Relaxed structures: YZrAs

Films of YZrAs with (100) faces were cut to different thicknesses. Each has the bulk's composition, and bare surfaces. Indices refer to the conventional cell of the ordered crystal (I4/mmm). The in-plane lattice was held at the bulk's, and all atoms relaxed.

YZrAs (I4/mmm), relaxed in r2SCAN+D3(BJ):
{"group": "I4/mmm", "cell": {"a": 4.054, "c": 15.863}, "sites": [["As", "4e", 0, 0, 0.3674], ["Y", "4e", 0, 0, 0.1782], ["Zr", "4c", 0, 0.5, 0]]}

The (100) surface of YZrAs (I4/mmm), 4.0 Å film, relaxed in r2SCAN:
12
Lattice="15.9569 0 0 0 4.0791 0 0 0 15.0168" pbc="T T F"
Zr 7.978 0 6.148
Y 5.133 2.04 6.42
Y 10.824 2.04 6.42
Zr 0 0 6.626
As 1.957 2.04 6.807
As 14 2.04 6.807
As 6.022 0 8.21
As 9.935 0 8.21
Zr 7.978 2.04 8.39
Y 2.846 0 8.596
Y 13.111 0 8.596
Zr 0 2.04 8.869

The (100) surface of YZrAs (I4/mmm), 4.0 Å film, relaxed in PBEsol:
12
Lattice="15.7369 0 0 0 4.0336 0 0 0 15.0168" pbc="T T F"
Zr 7.868 0 6.228
Y 5.048 2.017 6.473
Y 10.689 2.017 6.473
Zr 0 0 6.58
As 1.931 2.017 6.769
As 13.805 2.017 6.769
As 5.937 0 8.248
As 9.8 0 8.248
Zr 7.868 2.017 8.437
Y 2.82 0 8.544
Y 12.916 0 8.544
Zr 0 2.017 8.789

The (100) surface of YZrAs (I4/mmm), 4.0 Å film, relaxed in r2SCAN+D3(BJ):
12
Lattice="15.8635 0 0 0 4.0542 0 0 0 15.0168" pbc="T T F"
Zr 7.932 0 6.143
Y 5.095 2.027 6.402
Y 10.769 2.027 6.402
Zr 0 0 6.616
As 1.954 2.027 6.805
As 13.909 2.027 6.805
As 5.977 0 8.212
As 9.886 0 8.212
Zr 7.932 2.027 8.4
Y 2.837 0 8.615
Y 13.026 0 8.615
Zr 0 2.027 8.874

The (100) surface of YZrAs (I4/mmm), 6.1 Å film, relaxed in r2SCAN:
18
Lattice="15.9569 0 0 0 4.0791 0 0 0 17.0336" pbc="T T F"
Zr 0 0 6.274
Zr 7.978 0 6.46
As 1.995 2.04 6.522
Y 5.126 2.04 6.536
Y 10.831 2.04 6.536
As 13.962 2.04 6.522
Y 2.8 0 8.517
As 5.878 0 8.517
As 10.079 0 8.517
Y 13.157 0 8.517
Zr 0 2.04 8.517
Zr 7.978 2.04 8.517
As 1.995 2.04 10.511
Y 5.126 2.04 10.497
Y 10.831 2.04 10.497
As 13.962 2.04 10.511
Zr 7.978 0 10.573
Zr 0 0 10.76

The (100) surface of YZrAs (I4/mmm), 6.1 Å film, relaxed in PBEsol:
18
Lattice="15.7369 0 0 0 4.0336 0 0 0 17.0336" pbc="T T F"
Zr 0 0 6.288
Zr 7.868 0 6.479
As 1.973 2.017 6.539
As 13.764 2.017 6.539
Y 5.058 2.017 6.57
Y 10.679 2.017 6.57
Y 2.773 0 8.517
As 5.807 0 8.517
As 9.93 0 8.517
Y 12.964 0 8.517
Zr 0 2.017 8.517
Zr 7.868 2.017 8.517
As 1.973 2.017 10.494
Y 5.058 2.017 10.464
Y 10.679 2.017 10.464
As 13.764 2.017 10.494
Zr 7.868 0 10.555
Zr 0 0 10.746

The (100) surface of YZrAs (I4/mmm), 6.1 Å film, relaxed in r2SCAN+D3(BJ):
18
Lattice="15.8635 0 0 0 4.0542 0 0 0 17.0336" pbc="T T F"
Zr 0 0 6.267
Zr 7.932 0 6.453
As 1.991 2.027 6.522
Y 5.092 2.027 6.525
Y 10.771 2.027 6.525
As 13.872 2.027 6.522
Y 2.787 0 8.517
As 5.84 0 8.517
As 10.023 0 8.517
Y 13.076 0 8.517
Zr 0 2.027 8.517
Zr 7.932 2.027 8.517
As 1.991 2.027 10.512
Y 5.092 2.027 10.508
Y 10.771 2.027 10.508
As 13.872 2.027 10.512
Zr 7.932 0 10.58
Zr 0 0 10.767

The (100) surface of YZrAs (I4/mmm), 8.1 Å film, relaxed in r2SCAN:
24
Lattice="15.9569 0 0 0 4.0791 0 0 0 19.0504" pbc="T T F"
Zr 7.978 0 6.284
Zr 0 0 6.381
Y 5.063 2.04 6.467
Y 10.894 2.04 6.467
As 1.969 2.04 6.57
As 13.988 2.04 6.57
As 5.893 0 8.425
As 10.064 0 8.425
Zr 7.978 2.04 8.354
Y 2.809 0 8.551
Y 13.148 0 8.551
Zr 0 2.04 8.627
Zr 7.978 0 10.423
Y 5.169 2.04 10.499
Y 10.787 2.04 10.499
As 2.086 2.04 10.626
As 13.871 2.04 10.626
Zr 0 0 10.696
As 6.009 0 12.48
As 9.948 0 12.48
Y 2.916 0 12.583
Y 13.041 0 12.583
Zr 7.978 2.04 12.669
Zr 0 2.04 12.767

The (100) surface of YZrAs (I4/mmm), 8.1 Å film, relaxed in PBEsol:
24
Lattice="15.7369 0 0 0 4.0336 0 0 0 19.0504" pbc="T T F"
Zr 0 0 6.383
Zr 7.868 0 6.364
Y 4.995 2.017 6.523
Y 10.742 2.017 6.523
As 1.956 2.017 6.58
As 13.781 2.017 6.58
Zr 7.868 2.017 8.4
Y 2.776 0 8.547
As 5.813 0 8.456
As 9.924 0 8.456
Y 12.96 0 8.547
Zr 0 2.017 8.604
Zr 7.868 0 10.447
Y 5.092 2.017 10.504
Y 10.645 2.017 10.504
As 2.056 2.017 10.595
As 13.681 2.017 10.595
Zr 0 0 10.651
Y 2.874 0 12.527
As 5.912 0 12.471
As 9.825 0 12.471
Y 12.863 0 12.527
Zr 0 2.017 12.687
Zr 7.868 2.017 12.667

The (100) surface of YZrAs (I4/mmm), 8.1 Å film, relaxed in r2SCAN+D3(BJ):
24
Lattice="15.8635 0 0 0 4.0542 0 0 0 19.0504" pbc="T T F"
Zr 7.932 0 6.278
Zr 0 0 6.374
Y 5.03 2.027 6.462
Y 10.833 2.027 6.462
As 1.967 2.027 6.571
As 13.897 2.027 6.571
As 5.854 0 8.427
As 10.009 0 8.427
Zr 7.932 2.027 8.354
Y 2.796 0 8.554
Y 13.068 0 8.554
Zr 0 2.027 8.624
Zr 7.932 0 10.427
Y 5.136 2.027 10.497
Y 10.727 2.027 10.497
As 2.078 2.027 10.623
As 13.786 2.027 10.623
Zr 0 0 10.697
As 5.965 0 12.48
As 9.898 0 12.48
Y 2.901 0 12.588
Y 12.962 0 12.588
Zr 7.932 2.027 12.677
Zr 0 2.027 12.772
